Relaxed point defects in TmSm3O6 (Ia-3)

Each is one defect in a periodic cell, named by the atoms that it adds and removes. Nearby atoms may have rearranged, and its site needn't be the most stable one. Unless it was free, the lattice is the bulk crystal's, which may come from another functional.

O in place of one Sm atom (O49Sm23Tm8, charge -3), loosely relaxed in r2SCAN+rVV10:
80
Lattice="0 0 -10.7646 0 10.7646 0 10.7646 0 0" pbc="T T T"
Sm 2.739 5.064 -10.752
Sm 8.089 0.522 -10.708
Sm 8.134 5.729 -10.727
Sm 2.723 10.414 -10.704
Sm 5.397 2.728 -10.386
Sm 0.058 8.131 -10.315
O 8.831 9.188 -9.925
O 9.41 1.956 -9.565
O 3.754 1.335 -9.525
O 7.038 4.084 -9.547
O 1.683 6.701 -9.547
O 7.421 9.438 -9.5
O 1.267 3.741 -9.427
O 6.574 6.88 -9.426
O 4.254 9.112 -9.404
O 1.432 9.479 -9.158
O 4.063 4.177 -9.093
O 9.479 6.592 -9.059
O 6.675 1.341 -9.037
Sm 5.118 0.009 -8.052
Tm 2.705 8.131 -8.068
Tm 2.694 2.656 -8.042
Tm 8.12 2.699 -8.04
Sm 0.405 5.389 -8.046
Sm 5.717 5.353 -8.038
Tm 8.04 8.017 -7.975
O 1.457 1.298 -6.96
O 9.491 4.223 -7.026
O 4.07 6.608 -7.007
O 6.67 9.555 -6.919
O 4.265 1.684 -6.691
O 6.62 3.772 -6.652
O 1.271 7.058 -6.692
O 1.715 4.096 -6.585
O 9.417 8.837 -6.596
O 3.735 9.452 -6.586
O 7.008 6.691 -6.546
O 8.937 1.493 -6.441
Sm 0.012 2.604 -5.807
Sm 5.393 8.093 -5.689
Sm 8.187 10.406 -5.458
Sm 2.716 0.381 -5.399
Sm 8.134 5.044 -5.365
Sm 2.722 5.745 -5.357
Sm 5.448 2.7 -5.002
Sm 0.055 8.108 -5.039
O 9.171 6.718 -4.154
O 7.08 1.333 -4.129
O 9.611 3.731 -4.055
O 3.786 4.089 -4.142
O 6.667 9.09 -4.059
O 1.758 9.455 -4.126
O 1.241 1.696 -4.031
O 4.205 7.061 -4.001
O 4.086 1.251 -3.697
O 6.768 4.195 -3.678
O 1.392 6.616 -3.679
O 9.533 9.58 -3.706
Sm 0.427 0.013 -2.67
Sm 5.803 0.007 -2.714
Tm 2.732 2.71 -2.69
Tm 8.154 2.699 -2.71
Sm 10.463 5.403 -2.681
Tm 8.166 8.126 -2.678
Sm 5.097 5.432 -2.642
Tm 2.759 8.097 -2.625
O 9.516 1.244 -1.7
O 1.388 4.202 -1.659
O 6.798 6.649 -1.643
O 4.129 9.569 -1.624
O 7.142 9.533 -1.36
O 6.64 1.719 -1.309
O 4.206 3.754 -1.324
O 9.646 7.046 -1.304
O 1.256 9.091 -1.299
O 1.744 1.34 -1.206
O 9.15 4.075 -1.227
O 3.822 6.752 -1.147
Sm 0.049 2.698 -0.327
Sm 5.595 8.191 -0.273

O in place of one Sm atom (O49Sm23Tm8, charge -5), loosely relaxed in r2SCAN+rVV10:
80
Lattice="0 0 -10.7646 0 10.7646 0 10.7646 0 0" pbc="T T T"
Sm 2.717 5.073 -10.73
Sm 8.112 5.874 -10.696
Sm 2.731 10.406 -10.73
Sm 8.21 0.211 -10.556
O 8.069 8.258 -10.643
Sm 5.445 2.702 -10.408
Sm 10.667 8.259 -10.244
O 9.355 1.991 -9.579
O 3.74 1.352 -9.537
O 7.02 4.08 -9.518
O 1.689 6.699 -9.501
O 1.233 3.737 -9.423
O 6.397 6.877 -9.362
O 4.304 9.132 -9.432
O 1.537 9.475 -9.164
O 6.697 1.181 -9.081
O 4.039 4.163 -9.087
O 9.372 9.732 -9.135
O 9.485 6.592 -8.978
Tm 8.101 8.194 -8.222
Tm 2.662 2.671 -8.054
Tm 2.717 8.108 -8.087
Sm 5.025 0.029 -8.045
Tm 8.102 2.664 -8.047
Sm 5.7 5.328 -7.998
Sm 0.394 5.412 -8.036
O 6.679 9.567 -7.084
O 1.429 1.302 -6.968
O 9.47 4.195 -7.021
O 4.057 6.596 -6.986
O 4.214 1.713 -6.686
O 1.261 7.083 -6.668
O 6.622 3.718 -6.631
O 1.696 4.097 -6.573
O 3.744 9.455 -6.568
O 6.988 6.664 -6.54
O 9.297 8.685 -6.479
O 8.923 1.45 -6.443
Sm 10.729 2.595 -5.808
Sm 5.448 8.079 -5.713
Sm 8.162 10.346 -5.473
Sm 2.664 0.374 -5.405
Sm 8.11 5.064 -5.353
Sm 2.704 5.764 -5.354
Sm 5.424 2.712 -4.994
Sm 10.749 8.066 -4.983
O 7.052 1.335 -4.162
O 9.568 3.678 -4.057
O 3.75 4.099 -4.141
O 9.122 6.701 -4.064
O 6.649 9.117 -4.075
O 1.711 9.455 -4.125
O 1.205 1.705 -4.027
O 4.183 7.085 -4.019
O 4.007 1.281 -3.734
O 6.733 4.181 -3.681
O 1.374 6.588 -3.672
O 9.501 9.581 -3.654
Sm 5.73 0.052 -2.766
Sm 0.4 0.027 -2.659
Tm 2.698 2.721 -2.672
Sm 10.445 5.347 -2.68
Sm 5.059 5.431 -2.654
Tm 8.094 2.665 -2.648
Tm 2.711 8.091 -2.615
Tm 8.195 8.168 -2.436
O 6.757 6.623 -1.739
O 4.069 9.558 -1.678
O 9.47 1.172 -1.616
O 1.377 4.189 -1.638
O 6.565 1.768 -1.361
O 6.973 9.722 -1.395
O 4.185 3.747 -1.308
O 9.78 6.965 -1.317
O 1.204 9.134 -1.291
O 1.719 1.354 -1.2
O 9.104 4.08 -1.219
O 3.784 6.74 -1.166
Sm 10.741 2.701 -0.314
Sm 5.63 8.175 -0.312

O in place of one Sm atom (O49Sm23Tm8, charge +2, atomic moments summing to 2.5 μB), loosely relaxed in r2SCAN+rVV10:
80
Lattice="0 0 -10.7646 0 10.7646 0 10.7646 0 0" pbc="T T T"
Sm 8.093 0.45 -10.717
Sm 5.375 2.705 -10.45
Sm 0.063 8.09 -10.366
O 3.727 1.334 -9.565
O 6.99 4.094 -9.569
O 1.65 6.724 -9.564
O 9.462 1.913 -9.459
O 1.242 3.745 -9.472
O 6.565 7.034 -9.444
O 4.15 9.086 -9.437
O 9.185 9.538 -9.212
O 6.683 1.239 -9.094
O 4.045 4.18 -9.138
O 9.414 6.645 -9.104
O 1.404 9.545 -9.069
Tm 2.727 2.721 -8.157
Tm 7.995 2.77 -8.077
Sm 0.33 5.353 -8.091
Sm 5.668 5.366 -8.073
Tm 7.902 7.914 -8.064
O 9.945 10.001 -8.062
Sm 5.025 10.763 -8.08
Tm 2.712 8.057 -8.035
O 1.352 1.269 -7.062
O 6.724 9.507 -7.057
O 9.414 4.209 -7.032
O 4.038 6.586 -7.006
O 9.653 9.149 -6.968
O 4.149 1.665 -6.718
O 6.551 3.783 -6.692
O 1.201 7.012 -6.721
O 1.65 3.98 -6.607
O 7.018 6.702 -6.571
O 3.73 9.427 -6.58
O 8.885 1.458 -6.533
Sm 10.693 2.678 -5.753
Sm 5.352 8.066 -5.685
Sm 2.734 0.327 -5.352
Sm 8.065 5.037 -5.35
Sm 2.69 5.687 -5.37
Sm 8.044 10.418 -5.397
Sm 5.399 2.685 -5.038
Sm 0.096 8.054 -5.022
O 7.098 1.302 -4.181
O 3.75 4.046 -4.188
O 9.131 6.747 -4.188
O 1.223 1.661 -4.111
O 9.567 3.721 -4.062
O 1.705 9.43 -4.149
O 4.15 7.026 -4.047
O 6.616 9.115 -4.028
O 9.476 9.563 -3.838
O 4.096 1.193 -3.71
O 6.73 4.137 -3.692
O 1.321 6.629 -3.733
Sm 0.36 0.009 -2.711
Sm 5.778 0.009 -2.661
Tm 2.707 2.696 -2.731
Tm 8.119 2.695 -2.686
Sm 5.057 5.38 -2.694
Sm 10.42 5.4 -2.691
Tm 2.713 8.075 -2.668
Tm 8.123 8.097 -2.68
O 1.342 4.179 -1.711
O 6.743 6.627 -1.689
O 4.09 9.566 -1.66
O 9.473 1.21 -1.634
O 4.167 3.718 -1.353
O 1.703 1.333 -1.264
O 6.664 1.663 -1.3
O 9.585 7.082 -1.299
O 1.218 9.112 -1.311
O 9.132 4.063 -1.22
O 3.749 6.722 -1.217
O 7.165 9.452 -1.111
Sm 0.066 2.704 -0.374
Sm 5.389 8.089 -0.364
Sm 2.699 5.06 -0.044
Sm 8.08 5.723 -0.027
Sm 2.694 10.444 -0.014

O in place of one Sm atom (O49Sm23Tm8, charge -2, atomic moments summing to 0.8 μB), loosely relaxed in r2SCAN+rVV10:
80
Lattice="0 0 -10.7646 0 10.7646 0 10.7646 0 0" pbc="T T T"
Sm 8.129 0.399 -10.704
Sm 2.683 10.418 -10.743
Sm 5.374 2.7 -10.449
Sm 10.739 8.196 -10.336
O 8.851 9.29 -9.767
O 3.713 1.346 -9.565
O 9.397 1.942 -9.56
O 6.99 4.092 -9.593
O 1.222 3.757 -9.456
O 1.665 6.704 -9.545
O 6.558 7.006 -9.485
O 4.226 9.105 -9.452
O 1.424 9.505 -9.183
O 6.669 1.242 -9.114
O 4.039 4.174 -9.139
O 9.424 6.599 -9.102
Tm 7.983 8.098 -8.226
Sm 5.022 0.029 -8.088
Tm 2.659 2.684 -8.09
Tm 8.055 2.725 -8.133
Sm 0.354 5.417 -8.084
Sm 5.695 5.381 -8.089
Tm 2.659 8.132 -8.098
O 9.441 4.19 -7.072
O 4.036 6.607 -7.054
O 6.7 9.572 -7.091
O 1.401 1.308 -6.999
O 9.856 9.383 -6.878
O 4.2 1.704 -6.724
O 6.58 3.761 -6.714
O 1.221 7.073 -6.694
O 1.668 4.102 -6.616
O 6.947 6.674 -6.614
O 3.723 9.459 -6.611
O 8.886 1.44 -6.508
O 9.059 8.269 -6.34
Sm 0.008 2.64 -5.835
Sm 5.383 8.084 -5.758
Sm 2.678 0.38 -5.429
Sm 8.097 5.067 -5.417
Sm 2.711 5.742 -5.404
Sm 8.117 10.364 -5.436
Sm 5.419 2.694 -5.047
Sm 0.101 8.069 -4.962
O 7.09 1.297 -4.202
O 3.756 4.073 -4.193
O 1.216 1.704 -4.072
O 9.573 3.708 -4.091
O 9.129 6.685 -4.12
O 4.187 7.061 -4.06
O 6.63 9.095 -4.087
O 1.744 9.466 -4.139
O 4.074 1.239 -3.735
O 6.74 4.169 -3.733
O 1.362 6.606 -3.703
O 9.491 9.565 -3.73
Sm 0.393 0.029 -2.699
Sm 5.767 0.009 -2.716
Tm 2.706 2.705 -2.718
Tm 8.118 2.682 -2.721
Sm 5.061 5.396 -2.711
Sm 10.418 5.375 -2.696
Tm 2.723 8.097 -2.668
Tm 8.122 8.095 -2.686
O 9.475 1.216 -1.692
O 1.355 4.183 -1.689
O 6.742 6.614 -1.695
O 4.076 9.564 -1.686
O 6.613 1.692 -1.36
O 4.178 3.745 -1.359
O 9.111 4.064 -1.25
O 9.586 7.05 -1.324
O 1.213 9.108 -1.343
O 7.042 9.477 -1.281
O 1.705 1.345 -1.238
O 3.76 6.723 -1.221
Sm 5.418 8.111 -0.387
Sm 0.019 2.696 -0.349
Sm 2.69 5.061 -0.01
Sm 8.099 5.737 -0.022

O in place of one Sm atom (O49Sm23Tm8, charge -4, atomic moments summing to 0.9 μB), loosely relaxed in r2SCAN+rVV10:
80
Lattice="0 0 -10.7646 0 10.7646 0 10.7646 0 0" pbc="T T T"
Sm 2.739 5.047 -10.747
Sm 8.14 5.722 -10.74
Sm 2.714 10.4 -10.712
Sm 8.073 0.406 -10.589
Sm 5.428 2.731 -10.372
Sm 0.06 8.129 -10.339
O 3.773 1.32 -9.55
O 9.399 1.97 -9.553
O 9.124 9.402 -9.634
O 7.058 4.101 -9.539
O 1.705 6.675 -9.525
O 6.599 6.871 -9.462
O 6.739 9.518 -9.512
O 1.268 3.721 -9.43
O 4.153 9.032 -9.436
O 1.431 9.478 -9.158
O 4.078 4.179 -9.087
O 9.471 6.607 -9.107
O 6.686 1.409 -8.968
Sm 0.389 5.392 -8.067
Tm 2.689 8.117 -8.064
Tm 7.989 8.216 -8.135
Sm 5.164 10.7 -8.136
Tm 2.724 2.644 -8.042
Tm 8.134 2.72 -8.027
Sm 5.746 5.383 -8.039
O 1.47 1.299 -6.959
O 9.5 4.242 -7.002
O 4.072 6.607 -7.005
O 6.68 9.606 -6.854
O 4.284 1.685 -6.701
O 1.26 7.033 -6.691
O 6.624 3.796 -6.642
O 1.725 4.096 -6.602
O 7.013 6.722 -6.572
O 9.377 8.826 -6.587
O 3.755 9.441 -6.606
O 8.96 1.505 -6.426
Sm 0.029 2.614 -5.802
Sm 5.418 8.092 -5.69
Sm 2.748 0.373 -5.423
Sm 8.128 5.07 -5.371
Sm 2.73 5.737 -5.367
Sm 8.206 10.414 -5.44
Sm 0.04 8.104 -5.069
Sm 5.462 2.687 -5.011
O 9.189 6.707 -4.157
O 1.758 9.452 -4.155
O 7.092 1.332 -4.109
O 3.788 4.074 -4.15
O 1.259 1.693 -4.037
O 9.613 3.724 -4.047
O 4.214 7.052 -4.014
O 6.669 9.084 -4.04
O 4.108 1.235 -3.696
O 6.773 4.19 -3.673
O 1.395 6.607 -3.69
O 9.545 9.567 -3.707
Sm 0.423 0.013 -2.682
Sm 5.834 0.007 -2.684
Tm 2.744 2.694 -2.686
Tm 8.152 2.676 -2.676
Sm 10.472 5.388 -2.686
Tm 8.17 8.108 -2.696
Sm 5.092 5.424 -2.645
Tm 2.761 8.092 -2.646
O 9.507 1.213 -1.68
O 1.391 4.182 -1.666
O 6.795 6.637 -1.666
O 4.138 9.57 -1.638
O 7.225 9.511 -1.36
O 6.639 1.699 -1.282
O 4.216 3.74 -1.322
O 9.639 7.05 -1.319
O 1.267 9.099 -1.329
O 1.744 1.332 -1.213
O 9.164 4.066 -1.228
O 3.773 6.722 -1.185
Sm 0.03 2.67 -0.321
Sm 5.594 8.197 -0.282

O in place of one Tm atom (O49Sm24Tm7, charge +1, atomic moments summing to 1.7 μB), loosely relaxed in r2SCAN+rVV10:
80
Lattice="0 0 -10.7646 0 10.7646 0 10.7646 0 0" pbc="T T T"
Sm 8.054 0.368 -10.759
Sm 5.391 2.757 -10.403
Sm 10.753 8.087 -10.416
O 3.951 1.151 -9.757
O 1.023 3.9 -9.571
O 1.63 6.746 -9.562
O 7.145 4.063 -9.501
O 9.118 9.481 -9.514
O 9.554 1.657 -9.421
O 6.617 7.078 -9.437
O 4.127 9.036 -9.446
O 4.221 4.399 -9.339
O 9.422 6.624 -9.091
O 6.741 1.222 -9.045
O 1.322 9.574 -9.039
Tm 8.066 2.701 -8.062
Sm 0.263 5.405 -8.144
Sm 5.75 5.4 -8.073
Tm 2.685 8.03 -8.067
Tm 8.056 8.083 -8.067
Sm 5.045 10.747 -8.062
Sm 10.376 10.738 -8.122
O 2.12 2.746 -7.546
O 1.456 1.58 -7.189
O 6.702 9.539 -7.056
O 9.474 4.165 -6.957
O 4.061 6.579 -7.021
O 6.622 3.744 -6.685
O 1.711 3.779 -6.702
O 1.211 6.919 -6.694
O 9.562 9.109 -6.714
O 9.151 1.292 -6.558
O 7.056 6.751 -6.575
O 3.661 9.394 -6.597
O 4.396 1.416 -6.54
Sm 5.357 8.085 -5.733
Sm 10.562 2.67 -5.568
Sm 2.742 5.731 -5.36
Sm 8.042 10.386 -5.358
Sm 2.79 0.35 -5.341
Sm 8.038 5.08 -5.342
Sm 5.416 2.67 -5.029
Sm -0.001 8.046 -5.044
O 3.676 4.006 -4.208
O 1.665 9.424 -4.193
O 7.084 1.32 -4.135
O 1.204 1.611 -4.12
O 9.101 6.722 -4.143
O 4.141 6.985 -4.093
O 9.51 3.754 -4.003
O 6.565 9.098 -4.037
O 4.051 1.179 -3.668
O 6.702 4.175 -3.695
O 1.327 6.571 -3.745
O 9.429 9.533 -3.725
Tm 2.689 2.666 -2.683
Sm 5.005 5.347 -2.681
Sm 10.409 5.41 -2.652
Tm 2.684 8.054 -2.708
Tm 8.054 8.075 -2.675
Sm 0.337 10.722 -2.702
Sm 5.739 0.005 -2.648
Tm 8.04 2.7 -2.641
O 9.425 1.193 -1.681
O 1.303 4.116 -1.74
O 6.687 6.577 -1.682
O 4.051 9.509 -1.686
O 4.148 3.664 -1.373
O 1.197 9.05 -1.352
O 6.606 1.691 -1.297
O 3.682 6.692 -1.253
O 9.529 7.068 -1.3
O 1.661 1.282 -1.217
O 9.087 4.063 -1.206
O 7.041 9.427 -1.179
Sm 10.749 2.674 -0.375
Sm 5.357 8.033 -0.36
Sm 2.662 5.018 -0.007
Sm 8.059 5.739 -0.005
Sm 2.666 10.344 -0.031

O in place of one Tm atom (O49Sm24Tm7, charge -1), loosely relaxed in r2SCAN+rVV10:
80
Lattice="0 0 -10.7646 0 10.7646 0 10.7646 0 0" pbc="T T T"
Sm 8.054 0.38 -10.753
Sm 8.08 5.741 -10.758
Sm 5.345 2.738 -10.395
Sm 0.007 8.098 -10.412
O 4.015 1.104 -9.838
O 0.901 4.02 -9.672
O 1.632 6.761 -9.555
O 7.16 4.069 -9.501
O 4.115 8.951 -9.45
O 9.131 9.495 -9.517
O 9.56 1.662 -9.432
O 4.244 4.471 -9.396
O 6.633 7.082 -9.442
O 6.773 1.238 -9.053
O 9.43 6.639 -9.095
O 1.327 9.585 -9.048
Sm 5.052 10.734 -8.154
Sm 10.408 0.015 -8.112
Tm 8.06 2.706 -8.07
Sm 0.266 5.375 -8.119
Sm 5.746 5.398 -8.098
Tm 2.683 8.028 -8.075
Tm 8.071 8.084 -8.066
O 2.236 2.686 -7.23
O 1.395 1.476 -7.056
O 6.714 9.515 -7.072
O 9.425 4.174 -6.956
O 4.061 6.566 -7.011
O 6.595 3.736 -6.69
O 1.204 6.94 -6.678
O 9.576 9.121 -6.714
O 9.13 1.287 -6.564
O 1.578 3.862 -6.597
O 7.065 6.75 -6.578
O 3.646 9.373 -6.609
O 4.557 1.259 -6.477
Sm 5.355 8.087 -5.75
Sm 10.59 2.664 -5.593
Sm 2.796 0.368 -5.381
Sm 8.028 5.072 -5.354
Sm 2.716 5.709 -5.368
Sm 8.025 10.39 -5.387
Sm 5.413 2.652 -5.028
Sm 0.006 8.062 -5.043
O 3.693 4.01 -4.211
O 9.093 6.728 -4.153
O 1.675 9.436 -4.203
O 7.09 1.316 -4.127
O 1.197 1.612 -4.095
O 4.145 6.995 -4.094
O 9.505 3.753 -4.01
O 6.563 9.096 -4.039
O 4.049 1.183 -3.651
O 6.702 4.18 -3.691
O 1.32 6.583 -3.739
O 9.418 9.537 -3.732
Tm 2.677 2.659 -2.682
Sm 4.996 5.338 -2.68
Sm 10.401 5.404 -2.665
Tm 2.687 8.059 -2.711
Tm 8.057 8.08 -2.682
Sm 0.347 10.739 -2.701
Sm 5.734 0.011 -2.637
Tm 8.038 2.703 -2.647
O 1.299 4.118 -1.786
O 9.405 1.188 -1.698
O 6.693 6.571 -1.678
O 4.059 9.498 -1.698
O 4.133 3.666 -1.386
O 1.2 9.053 -1.362
O 6.604 1.7 -1.306
O 3.67 6.692 -1.268
O 9.538 7.075 -1.311
O 1.642 1.284 -1.229
O 9.076 4.068 -1.225
O 7.04 9.427 -1.177
Sm 10.753 2.69 -0.384
Sm 5.345 8.018 -0.359
Sm 2.632 5.03 0
Sm 2.718 10.387 -0.012

O in place of one Tm atom (O49Sm24Tm7, charge -5), loosely relaxed in r2SCAN+rVV10:
80
Lattice="0 0 -10.7646 0 10.7646 0 10.7646 0 0" pbc="T T T"
Sm 8.149 5.72 -10.759
Sm 5.383 2.75 -10.469
Sm 0.011 8.125 -10.432
O 4.028 1.155 -9.874
O 0.894 4.092 -9.664
O 7.112 4.089 -9.587
O 1.688 6.802 -9.564
O 9.1 9.455 -9.56
O 9.623 1.642 -9.482
O 6.612 7.025 -9.475
O 4.173 9.036 -9.475
O 4.217 4.419 -9.385
O 6.786 1.236 -9.188
O 9.448 6.645 -9.107
O 1.324 9.582 -9.105
Tm 8.098 2.705 -8.162
Sm 5.073 0.052 -8.149
Sm 5.723 5.387 -8.108
Tm 2.715 8.108 -8.097
Tm 8.042 8.099 -8.106
Sm 0.349 5.429 -8.013
Sm 10.47 10.756 -7.892
O 1.326 1.319 -7.169
O 9.384 4.181 -7.133
O 4.073 6.619 -7.054
O 6.734 9.576 -7.074
O 9.463 8.86 -6.755
O 8.885 1.351 -6.733
O 6.6 3.748 -6.746
O 1.276 7.228 -6.69
O 3.71 9.453 -6.663
O 4.462 1.423 -6.568
O 7.02 6.736 -6.598
O 1.292 4.362 -6.239
Sm 0.004 2.591 -5.803
Sm 5.389 8.15 -5.763
Sm 2.631 0.454 -5.551
Sm 8.108 5.05 -5.447
Sm 2.678 5.8 -5.373
Sm 8.274 10.416 -5.346
O 10.668 10.693 -5.331
Sm 5.439 2.659 -5.06
Sm 0.089 8.305 -5.038
O 7.132 1.311 -4.159
O 3.801 4.102 -4.236
O 9.127 6.727 -4.22
O 1.361 1.878 -4.096
O 9.533 3.701 -4.107
O 6.642 9.099 -4.063
O 1.965 9.487 -4.109
O 4.236 7.103 -4.042
O 4.126 1.244 -3.678
O 6.76 4.208 -3.74
O 1.348 6.697 -3.695
O 9.421 9.45 -3.426
Sm 0.398 0.083 -2.917
Sm 10.452 5.379 -2.795
Sm 5.772 0.01 -2.695
Tm 2.764 2.72 -2.73
Tm 8.111 2.712 -2.726
Sm 5.057 5.4 -2.726
Tm 8.083 8.018 -2.698
Tm 2.725 8.117 -2.674
O 9.48 1.244 -1.753
O 1.358 4.179 -1.787
O 4.105 9.554 -1.652
O 6.73 6.54 -1.63
O 6.654 1.698 -1.368
O 4.205 3.762 -1.4
O 1.202 9.131 -1.373
O 1.709 1.35 -1.279
O 9.131 4.065 -1.274
O 9.601 6.997 -1.344
O 3.738 6.71 -1.229
O 7.056 9.418 -1.195
Sm 0.05 2.707 -0.389
Sm 5.385 8.05 -0.354
Sm 8.151 0.368 -0.036
Sm 2.646 5.065 0
Sm 2.697 10.443 -0.027

O in place of one Tm atom (O49Sm24Tm7, charge -2, atomic moments summing to 0.9 μB), loosely relaxed in r2SCAN+rVV10:
80
Lattice="0 0 -10.7646 0 10.7646 0 10.7646 0 0" pbc="T T T"
Sm 5.38 2.748 -10.438
Sm 0.018 8.085 -10.419
O 4.001 1.16 -9.83
O 0.964 4.008 -9.629
O 7.132 4.099 -9.564
O 1.677 6.781 -9.55
O 9.077 9.443 -9.585
O 9.564 1.685 -9.487
O 6.623 7.063 -9.474
O 4.152 9.028 -9.464
O 4.232 4.435 -9.395
O 6.768 1.245 -9.124
O 9.447 6.623 -9.097
O 1.309 9.593 -9.099
Sm 5.054 0.035 -8.134
Tm 8.074 2.722 -8.108
Sm 5.742 5.4 -8.109
Tm 2.698 8.092 -8.083
Tm 8.06 8.07 -8.094
Sm 10.33 10.738 -8.139
Sm 0.348 5.381 -8.046
O 9.406 4.171 -7.052
O 4.066 6.597 -7.05
O 6.706 9.537 -7.099
O 1.365 1.178 -7.019
O 8.991 1.338 -6.674
O 6.603 3.764 -6.719
O 1.248 7.125 -6.707
O 9.484 9.051 -6.738
O 7.057 6.74 -6.605
O 3.715 9.413 -6.612
O 4.491 1.396 -6.519
O 1.37 4.213 -6.322
O 0.682 0.199 -6.126
Sm 5.381 8.09 -5.759
Sm 10.703 2.651 -5.692
Sm 8.086 5.075 -5.411
Sm 2.689 5.756 -5.385
Sm 8.054 10.425 -5.433
Sm 2.854 0.35 -5.332
Sm 0.069 8.183 -5.066
Sm 5.434 2.703 -5.038
O 7.1 1.34 -4.153
O 3.754 4.083 -4.193
O 9.145 6.768 -4.218
O 9.543 3.729 -4.078
O 4.193 7.081 -4.055
O 6.605 9.122 -4.071
O 1.773 9.457 -4.092
O 1.282 1.736 -4.026
O 6.755 4.221 -3.717
O 1.335 6.658 -3.731
O 9.462 9.602 -3.749
O 4.11 1.258 -3.618
Sm 0.4 0.033 -2.718
Sm 5.771 0.029 -2.668
Tm 2.724 2.731 -2.693
Tm 8.089 2.72 -2.702
Sm 5.051 5.412 -2.711
Sm 10.431 5.411 -2.748
Tm 2.711 8.084 -2.681
Tm 8.107 8.104 -2.722
O 1.329 4.182 -1.771
O 9.449 1.227 -1.72
O 6.747 6.621 -1.701
O 4.087 9.547 -1.683
O 4.177 3.751 -1.386
O 9.582 7.076 -1.359
O 6.636 1.72 -1.345
O 9.109 4.093 -1.267
O 1.204 9.107 -1.341
O 1.68 1.343 -1.223
O 3.734 6.721 -1.234
O 7.081 9.45 -1.226
Sm 0.014 2.734 -0.387
Sm 5.392 8.069 -0.371
Sm 8.085 0.397 -0.033
Sm 2.647 5.07 -0.003
Sm 8.116 5.754 -0.016
Sm 2.714 10.42 -0.013

O in place of one Tm atom (O49Sm24Tm7, charge -4, atomic moments summing to 0.9 μB), loosely relaxed in r2SCAN+rVV10:
80
Lattice="0 0 -10.7646 0 10.7646 0 10.7646 0 0" pbc="T T T"
Sm 2.657 5.067 -10.755
Sm 5.376 2.749 -10.456
Sm 0.019 8.111 -10.435
O 4.006 1.159 -9.847
O 0.923 4.054 -9.65
O 7.117 4.1 -9.597
O 1.686 6.799 -9.563
O 9.086 9.447 -9.577
O 9.623 1.637 -9.487
O 6.613 7.035 -9.487
O 4.169 9.035 -9.475
O 4.217 4.411 -9.373
O 6.781 1.241 -9.175
O 9.449 6.635 -9.115
O 1.312 9.595 -9.109
Tm 8.092 2.724 -8.16
Sm 5.068 0.048 -8.146
Sm 5.721 5.392 -8.117
Tm 2.71 8.107 -8.093
Tm 8.041 8.076 -8.111
Sm 0.353 5.405 -8.025
Sm 10.375 10.721 -7.985
O 9.389 4.181 -7.106
O 4.069 6.616 -7.056
O 6.733 9.567 -7.084
O 1.247 1.127 -6.974
O 9.472 8.904 -6.769
O 8.889 1.351 -6.747
O 6.602 3.757 -6.75
O 1.268 7.188 -6.702
O 4.456 1.419 -6.555
O 7.029 6.739 -6.606
O 3.716 9.443 -6.647
O 1.328 4.292 -6.279
Sm 5.384 8.132 -5.764
Sm 10.735 2.618 -5.742
Sm 2.731 0.416 -5.431
Sm 8.099 5.065 -5.441
Sm 2.681 5.769 -5.386
Sm 8.196 10.429 -5.393
O 10.696 0.006 -5.341
Sm 5.443 2.682 -5.063
Sm 0.099 8.256 -5.057
O 7.127 1.325 -4.165
O 3.803 4.1 -4.223
O 9.148 6.745 -4.231
O 1.367 1.867 -4.063
O 9.533 3.715 -4.094
O 6.638 9.116 -4.075
O 1.935 9.463 -4.106
O 4.222 7.094 -4.049
O 4.133 1.252 -3.662
O 6.764 4.214 -3.738
O 1.347 6.681 -3.717
O 9.449 9.502 -3.582
Sm 0.423 0.096 -2.868
Sm 10.453 5.392 -2.782
Sm 5.78 0.018 -2.691
Tm 2.769 2.738 -2.71
Tm 8.103 2.719 -2.718
Sm 5.064 5.407 -2.724
Tm 2.725 8.097 -2.672
Tm 8.106 8.057 -2.719
O 9.478 1.237 -1.755
O 1.358 4.189 -1.777
O 6.751 6.587 -1.677
O 4.105 9.555 -1.668
O 6.651 1.705 -1.364
O 4.213 3.772 -1.389
O 9.601 7.033 -1.363
O 1.198 9.133 -1.375
O 1.708 1.353 -1.263
O 9.13 4.076 -1.274
O 3.751 6.717 -1.224
O 7.083 9.435 -1.219
Sm 0.046 2.719 -0.395
Sm 5.397 8.068 -0.367
Sm 8.132 0.384 -0.042
Sm 8.142 5.739 -0.014
Sm 2.706 10.436 -0.028
